Relaxed crystal structures

BaCuSb (P63/mmc), relaxed in r2SCAN+rVV10:
{"group": "P6_3/mmc", "cell": {"a": 4.572, "c": 9.517}, "sites": [["Ba", "2a", 0, 0, 0], ["Cu", "2c", "1/3", "2/3", 0.25], ["Sb", "2d", "1/3", "2/3", 0.75]]}

SrRhSb (Pnma), relaxed in r2SCAN+rVV10:
{"group": "Pnma", "cell": {"a": 7.695, "b": 4.709, "c": 7.722}, "sites": [["Sr", "4c", 0.0163, 0.25, 0.1873], ["Rh", "4c", 0.32, 0.25, 0.9089], ["Sb", "4c", 0.1789, 0.25, 0.588]]}
